Relaxed structures from a DFT study of the reaction Si2H6(g) + Cl* → SiH3* + SiH3Cl(g) (exchange with a surface group; the two bonds swap partners) at a surface Ge atom on Cl-covered Ge(111)

They can include metastable forms and reference structures, such as a clean host or a free molecule. Learned potentials proposed many of the starting structures, and made any amorphous part.

A slab (Cl9Ge72H15Si2), relaxed in r2SCAN+rVV10 with the first 27 atoms held:
98
Lattice="12.0007 0 0 -6.0004 10.3929 0 0 0 32.5" pbc="T T F"
H 0 0 6
H 4 0 6
H 8.001 0 6
H -2 3.464 6
H 2 3.464 6
H 6 3.464 6
H -4 6.929 6
H 0 6.929 6
H 4 6.929 6
Ge 0 0 7.54
Ge 4 0 7.54
Ge 8.001 0 7.54
Ge -2 3.464 7.54
Ge 2 3.464 7.54
Ge 6 3.464 7.54
Ge -4 6.929 7.54
Ge 0 6.929 7.54
Ge 4 6.929 7.54
Ge 0 2.309 8.357
Ge 4 2.309 8.357
Ge 8.001 2.309 8.357
Ge -2 5.774 8.357
Ge 2 5.774 8.357
Ge 6 5.774 8.357
Ge -4 9.238 8.357
Ge 0 9.238 8.357
Ge 4 9.238 8.357
Ge 0.002 2.308 10.794
Ge 4.003 2.308 10.794
Ge 8.004 2.307 10.794
Ge -1.997 5.771 10.793
Ge 2.002 5.771 10.794
Ge 6.003 5.772 10.794
Ge -3.998 9.236 10.794
Ge 0.003 9.235 10.794
Ge 4.002 9.236 10.795
Ge 2.004 1.151 11.611
Ge 6.005 1.151 11.611
Ge 10.005 1.151 11.612
Ge 0.004 4.616 11.611
Ge 4.005 4.616 11.611
Ge 8.005 4.616 11.611
Ge -1.996 8.079 11.611
Ge 2.004 8.08 11.613
Ge 6.005 8.08 11.612
Ge 2.006 1.149 14.056
Ge 6.007 1.15 14.056
Ge 10.007 1.15 14.059
Ge 0.006 4.614 14.057
Ge 4.007 4.615 14.057
Ge 8.008 4.615 14.057
Ge -1.994 8.076 14.057
Ge 2.006 8.078 14.059
Ge 6.007 8.078 14.059
Ge -1.992 3.458 14.882
Ge 2.008 3.459 14.876
Ge 6.01 3.459 14.875
Ge -3.992 6.923 14.883
Ge 0.008 6.922 14.882
Ge 4.008 6.923 14.881
Ge -5.992 10.386 14.88
Ge -1.992 10.384 14.875
Ge 2.008 10.387 14.881
Ge -1.992 3.457 17.333
Ge 2.006 3.458 17.325
Ge 6.011 3.46 17.323
Ge -3.991 6.923 17.335
Ge 0.01 6.922 17.334
Ge 4.009 6.922 17.332
Ge -5.991 10.385 17.33
Ge -1.991 10.382 17.323
Ge 2.009 10.388 17.332
Ge 0.011 2.3 18.108
Ge 4.011 2.3 18.087
Ge 8.009 2.303 18.111
Ge -1.989 5.766 18.11
Ge 2.012 5.764 18.11
Ge 6.01 5.766 18.111
Ge -3.989 9.232 18.112
Ge 0.01 9.231 18.109
Ge 4.011 9.231 18.109
Cl 4.03 2.287 20.242
Cl 0.028 2.298 20.263
Cl 8.004 2.307 20.266
Cl 2.021 5.748 20.266
Cl -1.983 5.763 20.265
Cl 6.008 5.754 20.266
Cl -3.98 9.243 20.266
Cl 0.012 9.231 20.264
Cl 4.015 9.229 20.264
H 1.852 3.476 22.642
H 5.567 3.588 22.626
H 2.758 1.273 23.027
Si 2.659 2.65 23.576
Si 4.782 3.582 23.885
H 4.647 4.982 24.365
H 1.955 2.588 24.883
H 5.53 2.804 24.905

A slab (Cl8Ge72H12Si), relaxed in r2SCAN+rVV10 with the first 27 atoms held:
93
Lattice="12.0007 0 0 -6.0004 10.3929 0 0 0 32.5" pbc="T T F"
H 0 0 6
H 4 0 6
H 8.001 0 6
H -2 3.464 6
H 2 3.464 6
H 6 3.464 6
H -4 6.929 6
H 0 6.929 6
H 4 6.929 6
Ge 0 0 7.54
Ge 4 0 7.54
Ge 8.001 0 7.54
Ge -2 3.464 7.54
Ge 2 3.464 7.54
Ge 6 3.464 7.54
Ge -4 6.929 7.54
Ge 0 6.929 7.54
Ge 4 6.929 7.54
Ge 0 2.309 8.357
Ge 4 2.309 8.357
Ge 8.001 2.309 8.357
Ge -2 5.774 8.357
Ge 2 5.774 8.357
Ge 6 5.774 8.357
Ge -4 9.238 8.357
Ge 0 9.238 8.357
Ge 4 9.238 8.357
Ge 0.004 2.307 10.795
Ge 4.003 2.311 10.794
Ge 8.003 2.307 10.793
Ge -1.996 5.769 10.794
Ge 2.002 5.772 10.795
Ge 6.003 5.774 10.794
Ge -3.998 9.237 10.799
Ge 0 9.235 10.794
Ge 3.999 9.236 10.794
Ge 2.007 1.156 11.614
Ge 6.004 1.152 11.609
Ge 10.005 1.152 11.609
Ge 0.006 4.614 11.613
Ge 4.005 4.62 11.613
Ge 8.004 4.616 11.609
Ge -1.996 8.076 11.614
Ge 2.001 8.08 11.613
Ge 6 8.082 11.614
Ge 2.015 1.161 14.063
Ge 6.006 1.151 14.055
Ge 10.006 1.151 14.055
Ge 0.012 4.61 14.06
Ge 4.008 4.625 14.06
Ge 8.006 4.614 14.054
Ge -1.99 8.066 14.062
Ge 1.998 8.076 14.06
Ge 5.994 8.083 14.063
Ge 0.014 0.004 14.869
Ge -1.992 3.459 14.875
Ge 2.019 3.469 14.896
Ge 6.007 3.46 14.876
Ge 0.01 6.91 14.896
Ge 3.995 6.929 14.897
Ge 7.997 6.925 14.87
Ge -1.989 10.377 14.87
Ge 2.006 10.388 14.875
Ge 0.016 0.004 17.317
Ge -1.993 3.459 17.325
Ge 2.019 3.512 17.349
Ge 6.007 3.46 17.326
Ge 0.051 6.886 17.349
Ge 7.996 6.924 17.318
Ge -1.985 10.375 17.318
Ge 2.008 10.389 17.325
Ge 3.955 6.907 17.351
Ge 0.027 2.321 18.086
Ge 4.008 2.291 18.086
Ge 8.009 2.305 18.104
Ge -1.999 5.774 18.085
Ge 5.985 5.776 18.088
Ge -3.99 9.232 18.097
Ge 0.018 9.207 18.087
Ge 4.02 9.238 18.085
Ge 2.01 5.767 18.299
Cl 4.081 2.184 20.246
Cl -2.12 5.764 20.246
Cl 4.082 9.351 20.245
Cl 8.014 2.301 20.262
Cl 0.068 2.391 20.252
Cl 5.913 5.768 20.254
Cl 0.064 9.141 20.253
Cl -3.987 9.229 20.255
Si 2.015 5.767 20.706
H 2.839 4.62 21.135
H 0.611 5.629 21.139
H 2.599 7.055 21.134

A slab (Cl9Ge72H15Si2), relaxed in r2SCAN+rVV10 with the first 27 atoms held:
98
Lattice="12.0007 0 0 -6.0004 10.3929 0 0 0 32.5" pbc="T T F"
H 0 0 6
H 4 0 6
H 8.001 0 6
H -2 3.464 6
H 2 3.464 6
H 6 3.464 6
H -4 6.929 6
H 0 6.929 6
H 4 6.929 6
Ge 0 0 7.54
Ge 4 0 7.54
Ge 8.001 0 7.54
Ge -2 3.464 7.54
Ge 2 3.464 7.54
Ge 6 3.464 7.54
Ge -4 6.929 7.54
Ge 0 6.929 7.54
Ge 4 6.929 7.54
Ge 0 2.309 8.357
Ge 4 2.309 8.357
Ge 8.001 2.309 8.357
Ge -2 5.774 8.357
Ge 2 5.774 8.357
Ge 6 5.774 8.357
Ge -4 9.238 8.357
Ge 0 9.238 8.357
Ge 4 9.238 8.357
Ge 0.003 2.308 10.794
Ge 4.003 2.308 10.794
Ge 8.003 2.308 10.795
Ge -1.998 5.772 10.794
Ge 2.003 5.772 10.794
Ge 6.003 5.773 10.794
Ge -3.998 9.237 10.793
Ge 0.002 9.237 10.794
Ge 4.003 9.237 10.794
Ge 2.005 1.151 11.611
Ge 6.004 1.152 11.612
Ge 10.005 1.152 11.613
Ge 0.004 4.616 11.61
Ge 4.005 4.617 11.61
Ge 8.005 4.617 11.612
Ge -1.997 8.082 11.611
Ge 2.004 8.081 11.61
Ge 6.006 8.082 11.611
Ge 2.007 1.149 14.057
Ge 6.007 1.151 14.059
Ge 10.008 1.151 14.059
Ge 0.006 4.615 14.056
Ge 4.008 4.615 14.056
Ge 8.007 4.616 14.059
Ge -1.996 8.081 14.057
Ge 2.007 8.08 14.056
Ge 6.009 8.081 14.057
Ge -1.992 3.46 14.881
Ge 2.008 3.458 14.873
Ge 6.008 3.46 14.881
Ge -3.992 6.924 14.883
Ge 0.006 6.925 14.873
Ge 4.01 6.925 14.873
Ge -5.992 10.388 14.883
Ge -1.992 10.389 14.884
Ge 2.008 10.388 14.881
Ge -1.991 3.459 17.332
Ge 2.01 3.454 17.321
Ge 6.01 3.459 17.332
Ge -3.991 6.923 17.335
Ge 0.006 6.926 17.32
Ge 4.014 6.925 17.321
Ge -5.991 10.387 17.335
Ge -1.99 10.388 17.337
Ge 2.009 10.388 17.331
Ge 0.012 2.305 18.11
Ge 4.01 2.306 18.112
Ge 8.011 2.303 18.11
Ge -1.987 5.767 18.109
Ge 2.011 5.768 18.076
Ge 6.01 5.767 18.111
Ge -3.989 9.232 18.114
Ge 0.012 9.23 18.111
Ge 4.01 9.231 18.109
Cl 2.016 5.766 20.235
Cl 0.026 2.312 20.264
Cl 4.002 2.321 20.267
Cl 8.015 2.301 20.265
Cl -1.966 5.77 20.264
Cl 6 5.766 20.266
Cl -3.985 9.231 20.269
Cl 0.025 9.21 20.266
Cl 4.007 9.216 20.264
H 1.771 3.745 22.784
H 2.167 7.844 22.767
H 0.052 6.698 22.902
H 3.877 4.894 22.998
Si 1.391 6.834 23.53
Si 2.511 4.765 23.568
H 1.211 7.335 24.917
H 2.63 4.283 24.968
